Relaxed surfaces of Cu6FeTiSe8 (P-42m)

Miller indices refer to the conventional cell with roughly a = 5.6 Å, c = 11.3 Å. A slab's termination, or an adsorbate's site, needn't be the most stable one. Unless it was free, the lattice is the bulk crystal's, which may come from another functional.

A (112) slab (18 Cu, 3 Fe, 24 Se and 3 Ti atoms, net moment 7.2 μB), relaxed in RPBE with the first 26 atoms held:
48
Lattice="8.1677 0 0 0 14.0767 0 0 0 23.0345" pbc="T T F"
Ti 0 13.981 6.125
Fe 4.084 7.024 6.434
Se 0 2.176 6.76
Se 2.164 5.902 6.804
Se 6.004 5.902 6.804
Se 4.084 9.237 6.907
Se 1.953 12.881 6.878
Se 6.214 12.881 6.878
Se 4.084 2.301 6.98
Se 0 9.326 7.053
Cu 1.999 1.118 7.747
Cu 6.169 1.118 7.747
Cu 4.084 4.658 7.695
Cu 2.031 8.17 7.734
Cu 6.137 8.17 7.734
Cu 0 11.673 7.783
Ti 4.084 2.299 9.426
Fe 0 9.338 9.426
Se 2.096 1.147 10.247
Se 6.072 1.147 10.247
Se 4.084 4.606 10.224
Se 1.941 8.24 10.208
Se 6.226 8.24 10.208
Se 0 11.561 10.226
Se 0 4.668 10.312
Se 4.084 11.678 10.389
Cu 2.05 3.487 11.107
Cu 6.118 3.487 11.107
Cu 0 7.04 11.082
Cu 2.04 10.514 11.068
Cu 6.128 10.514 11.068
Cu 4.084 14.007 11.081
Ti 0 4.684 12.759
Fe 4.084 11.679 12.782
Se 2.142 10.562 13.519
Se 6.026 10.562 13.519
Se 4.084 13.908 13.516
Se 1.989 3.521 13.585
Se 6.179 3.521 13.585
Se 0 6.998 13.577
Cu 0 2.143 14.035
Cu 4.084 9.23 14.002
Cu 1.927 12.919 13.959
Cu 6.24 12.919 13.959
Cu 2.161 5.926 14.078
Cu 6.006 5.926 14.078
Se 4.084 7.04 14.849
Se 0 13.989 14.809

A (112) slab with O added as an adsorbate (18 Cu, 3 Fe, 1 O, 24 Se and 3 Ti atoms, net moment 7.7 μB), relaxed in RPBE with the first 30 atoms held:
49
Lattice="8.1677 0 0 0 14.0767 0 0 0 23.0345" pbc="T T F"
Se 4.084 7.035 5.686
Se 0 13.992 5.717
Cu 0 2.143 6.5
Cu 2.162 5.923 6.46
Cu 6.006 5.923 6.46
Cu 4.084 9.227 6.527
Cu 1.926 12.919 6.565
Cu 6.241 12.919 6.565
Se 1.989 3.518 6.959
Se 6.179 3.518 6.959
Se 0 6.995 6.962
Se 2.142 10.562 7.002
Se 6.026 10.562 7.002
Se 4.084 13.907 7.001
Fe 4.084 11.68 7.748
Ti 0 4.682 7.777
Cu 2.042 3.484 9.445
Cu 6.126 3.484 9.445
Cu 2.042 10.522 9.445
Cu 6.126 10.522 9.445
Cu 4.084 14.014 9.426
Cu 0 7.03 9.465
Se 4.084 11.678 10.145
Se 0 4.668 10.223
Se 2.096 1.147 10.287
Se 6.072 1.147 10.287
Se 4.084 4.606 10.31
Se 1.941 8.24 10.327
Se 6.226 8.24 10.327
Se 0 11.561 10.309
Ti 4.084 2.304 11.103
Fe 0 9.339 11.075
Cu 0.001 11.722 12.748
Cu 1.981 1.107 12.796
Cu 6.187 1.107 12.795
Cu 4.085 4.679 12.832
Cu 2.038 8.184 12.8
Cu 6.128 8.186 12.8
Se 0 9.363 13.445
Se 4.084 2.3 13.541
Se 1.971 12.88 13.533
Se 6.197 12.879 13.53
Se 4.082 9.256 13.621
Se 0 2.142 13.741
Se 2.172 5.919 13.725
Se 5.996 5.92 13.725
Fe 4.084 7.049 14.15
Ti 8.167 13.912 14.779
O 8.165 13.795 16.41

A (001) slab (6 Cu, 1 Fe, 8 Se and 1 Ti atoms, net moment 2.3 μB), relaxed in r2SCAN with the first 8 atoms held:
16
Lattice="5.5957 0 0 0 5.5957 0 0 0 24.4033" pbc="T T F"
Ti 0 0 10.16
Cu 2.798 0 10.16
Cu 0 2.798 10.16
Se 1.393 1.393 11.56
Se 4.203 4.203 11.56
Cu 0 0 12.971
Se 4.223 1.372 14.37
Se 1.372 4.223 14.37
Cu 0 0 7.63
Se 4.168 1.428 8.72
Se 1.428 4.168 8.72
Fe 0 0 15.704
Cu 2.798 0 15.733
Cu 0 2.798 15.733
Se 1.321 1.321 17.031
Se 4.274 4.274 17.031

A (112) slab (24 Cu, 4 Fe, 32 Se and 4 Ti atoms, net moment 9.2 μB), relaxed in r2SCAN with the first 32 atoms held:
64
Lattice="7.9135 0 0 0 13.6343 0 0 0 25.9975" pbc="T T F"
Cu 1.978 3.372 10.592
Cu 5.935 3.372 10.592
Cu 0 6.809 10.612
Cu 1.978 10.189 10.592
Cu 5.935 10.189 10.592
Cu 3.957 13.57 10.572
Se 3.957 11.304 11.34
Se 1.987 1.085 11.391
Se 5.927 1.085 11.391
Se 0 4.517 11.398
Se 3.957 4.507 11.411
Se 1.941 7.949 11.425
Se 5.973 7.949 11.425
Se 0 11.26 11.401
Ti 3.957 2.224 12.203
Fe 0 9.041 12.203
Cu 1.978 1.076 13.814
Cu 5.935 1.076 13.814
Cu 3.957 4.513 13.834
Cu 1.978 7.893 13.814
Cu 5.935 7.893 13.814
Cu 0 11.273 13.794
Se 0 2.21 14.633
Se 3.957 2.22 14.62
Se 2.016 5.652 14.647
Se 5.898 5.652 14.647
Se 0 9.007 14.562
Se 3.957 8.964 14.624
Se 1.97 12.422 14.613
Se 5.944 12.422 14.613
Fe 3.957 6.745 15.425
Ti 0 13.562 15.425
Se 3.957 6.8 6.893
Se 0 13.556 6.972
Cu 0 2.087 7.744
Cu 2.086 5.75 7.702
Cu 5.827 5.75 7.702
Cu 3.957 8.919 7.776
Cu 1.866 12.51 7.823
Cu 6.048 12.51 7.823
Se 1.973 3.392 8.161
Se 5.94 3.392 8.161
Se 0 6.832 8.172
Se 2.017 10.188 8.19
Se 5.896 10.188 8.19
Se 3.957 13.529 8.187
Fe 3.957 11.301 8.94
Ti 0 4.539 8.972
Cu 3.957 9.013 17.019
Cu 0 2.221 17.101
Cu 1.978 5.606 17.065
Cu 5.935 5.606 17.065
Cu 2.021 12.405 17.054
Cu 5.892 12.405 17.054
Se 3.957 6.721 17.775
Se 0 13.557 17.836
Se 0 6.691 17.869
Se 2.03 10.151 17.911
Se 5.884 10.151 17.911
Se 1.917 3.383 17.969
Se 5.996 3.383 17.969
Se 3.957 13.478 18.002
Fe 0 4.49 18.427
Ti 3.957 11.24 18.691

A (100) slab (24 Cu, 4 Fe, 32 Se and 4 Ti atoms, net moment 9 μB), relaxed in r2SCAN:
64
Lattice="11.1027 0 0 0 11.1914 0 0 0 25.8914" pbc="T T F"
Cu 5.551 0 7.662
Cu 0 5.596 7.709
Se 4.124 4.172 8.716
Se 6.979 7.019 8.716
Se 1.298 1.313 8.784
Se 6.982 1.416 8.766
Se 9.724 4.167 8.796
Se 1.379 7.024 8.796
Se 4.121 9.776 8.766
Se 9.805 9.879 8.784
Ti 5.551 5.596 10.008
Fe 0 0 10.132
Cu 5.475 2.797 10.128
Cu 2.74 5.531 10.116
Cu 8.363 5.66 10.116
Cu 5.627 8.394 10.128
Ti 5.551 0 10.211
Cu 2.734 0.059 10.171
Cu 0.064 2.781 10.152
Fe 0 5.596 10.235
Cu 11.039 8.41 10.152
Cu 8.368 11.133 10.171
Se 9.761 1.372 11.509
Se 6.933 4.215 11.465
Se 4.169 6.976 11.465
Se 1.342 9.82 11.509
Se 4.162 1.39 11.595
Se 1.36 4.214 11.568
Se 9.743 6.977 11.568
Se 6.941 9.801 11.595
Cu 0 0 12.912
Cu 5.551 5.596 12.867
Cu 5.551 0 13.024
Cu 0 5.596 12.979
Se 1.36 1.382 14.324
Se 4.162 4.206 14.296
Se 6.941 6.986 14.296
Se 9.743 9.81 14.324
Se 6.933 1.381 14.426
Se 9.761 4.224 14.382
Se 1.342 6.967 14.382
Se 4.169 9.811 14.426
Fe 0 0 15.656
Cu 0.064 2.815 15.739
Cu 2.734 5.537 15.72
Ti 5.551 5.596 15.681
Cu 8.368 5.654 15.72
Cu 11.039 8.377 15.739
Cu 2.74 0.064 15.775
Cu 5.475 2.798 15.763
Fe 0 5.596 15.759
Cu 5.627 8.393 15.763
Cu 8.363 11.127 15.775
Ti 5.551 0 15.884
Se 9.724 1.429 17.096
Se 6.982 4.18 17.126
Se 1.298 4.283 17.108
Se 9.805 6.909 17.108
Se 4.121 7.011 17.126
Se 1.379 9.763 17.096
Se 4.124 1.424 17.175
Se 6.979 9.768 17.175
Cu 0 0 18.183
Cu 5.551 5.596 18.23

A (212) slab (30 Cu, 5 Fe, 40 Se and 5 Ti atoms, net moment 12.5 μB), relaxed in r2SCAN with the first 32 atoms held:
80
Lattice="12.4331 0 0 -2.5184 12.2563 0 0 0 24.9887" pbc="T T F"
Se 10.495 6.639 10.735
Se 5.58 0.511 10.784
Cu 3.698 2.037 10.786
Fe 9.915 2.037 10.786
Se 8.099 3.544 10.795
Ti 2.439 8.165 10.786
Cu 8.655 8.165 10.786
Se 0.562 9.688 10.779
Se 1.816 1.02 11.925
Cu -0.071 2.54 11.913
Se 4.315 4.077 11.939
Cu 2.439 5.611 11.927
Cu 4.949 8.681 11.941
Se 9.212 10.184 11.941
Cu 7.396 11.739 11.927
Se 6.816 7.185 11.957
Se 10.495 1.53 13.016
Ti 2.439 3.056 13.068
Cu 8.655 3.056 13.068
Se 0.562 4.578 13.061
Se 3.062 7.657 13.065
Cu 1.18 9.184 13.068
Fe 7.396 9.184 13.068
Se 5.581 10.691 13.076
Cu 2.439 0.501 14.208
Se 6.816 2.076 14.238
Cu 4.949 3.572 14.223
Se 9.212 5.074 14.222
Cu 7.396 6.629 14.208
Se -0.702 8.167 14.206
Cu 9.844 9.687 14.194
Se 1.797 11.224 14.22
Se 5.376 6.008 7.229
Se -2.39 12.062 7.27
Se 9.334 5.289 7.417
Se 1.778 11.305 7.385
Se 6.605 2.471 7.494
Se -0.762 8.218 7.455
Cu 2.319 0.245 7.777
Cu 7.476 6.576 7.876
Cu 10.079 9.84 7.871
Cu 4.769 3.938 7.991
Ti 4.916 1.072 8.465
Fe 9.911 7.221 8.498
Se 8.093 8.739 8.541
Se 2.941 2.479 8.558
Cu 3.891 6.747 8.791
Cu 11.311 0.88 8.854
Cu 7.403 1.613 9.608
Cu 9.878 4.604 9.61
Cu -0.085 7.678 9.646
Se 4.319 9.053 9.584
Cu 2.456 10.709 9.597
Se 9.271 0.065 9.669
Se 11.721 3.028 9.665
Se 1.8 6.099 9.672
Fe 7.401 4.073 15.327
Se 5.495 5.647 15.312
Se 7.976 8.68 15.294
Ti -0.066 10.194 15.338
Se -1.999 11.767 15.334
Se 3.046 2.562 15.35
Cu 1.145 4.107 15.379
Cu 6.151 10.206 15.379
Cu 7.387 1.541 16.541
Cu 9.835 4.613 16.506
Cu -0.113 7.618 16.503
Cu 2.435 10.739 16.544
Se 6.709 12.243 16.513
Se 11.731 3.109 16.573
Se 1.744 6.079 16.634
Se 4.327 9.239 16.597
Cu 6.227 4.982 17.35
Cu -1.206 11.137 17.397
Fe 4.856 11.285 17.411
Se 7.976 3.57 17.669
Ti -0.112 5.096 17.666
Se 10.507 6.589 17.711
Se 0.558 9.683 17.686
Se 5.641 0.439 17.752

A (113) slab (24 Cu, 4 Fe, 32 Se and 4 Ti atoms, net moment 9.2 μB), relaxed in r2SCAN with the first 23 atoms held:
64
Lattice="7.9135 0 0 3.9568 16.2535 0 0 0 25.5115" pbc="T T F"
Se 7.914 12.863 11.007
Se 3.957 12.808 11.058
Cu 1.978 2.347 11.404
Cu 5.935 2.347 11.404
Fe 3.957 10.474 11.404
Se 5.944 16.2 11.734
Se 9.884 16.2 11.734
Cu 7.914 5.712 12.105
Se 3.957 3.297 12.432
Se 7.914 3.309 12.421
Ti 3.957 0.902 12.756
Cu 5.935 9.029 12.756
Cu 9.892 9.029 12.756
Se 1.941 6.668 13.127
Se 5.973 6.668 13.127
Cu 3.957 12.346 13.406
Se 3.957 9.973 13.71
Se 7.914 9.918 13.761
Fe 7.914 7.584 14.107
Cu 5.935 15.711 14.107
Cu 9.892 15.711 14.107
Se 5.927 13.31 14.437
Se 9.9 13.31 14.437
Se 3.957 15.976 7.135
Se 6.008 12.528 7.749
Se 9.819 12.528 7.749
Cu 5.805 14.827 7.883
Cu 10.022 14.827 7.883
Cu 7.914 1.66 8.362
Se 7.914 15.733 8.411
Se 3.957 6.459 8.461
Fe 7.914 13.391 8.673
Se 1.972 2.858 9.026
Se 5.941 2.858 9.026
Cu 2.093 5.256 9.046
Cu 5.821 5.256 9.046
Se 7.914 6.226 9.722
Cu 3.957 8.374 9.731
Cu 5.925 11.926 10.036
Cu 9.903 11.926 10.036
Ti 7.914 3.82 10.051
Se 5.883 9.53 10.408
Se 9.944 9.53 10.408
Cu 7.914 15.218 10.731
Cu 3.957 2.828 14.851
Se 3.957 0.435 15.132
Se 7.914 0.454 15.119
Cu 1.978 6.148 15.491
Cu 5.935 6.148 15.491
Ti 3.957 14.244 15.453
Se 2.04 3.789 15.939
Se 5.874 3.789 15.939
Cu 7.914 9.493 16.114
Se 7.914 7.101 16.408
Se 3.957 7.054 16.495
Fe 3.957 4.787 16.606
Cu 5.989 12.83 16.831
Cu 9.838 12.83 16.831
Se 5.985 10.442 17.206
Se 9.842 10.442 17.206
Cu 3.957 15.992 17.298
Se 3.957 13.766 17.873
Se 7.914 13.674 18.007
Ti 7.914 11.339 18.193
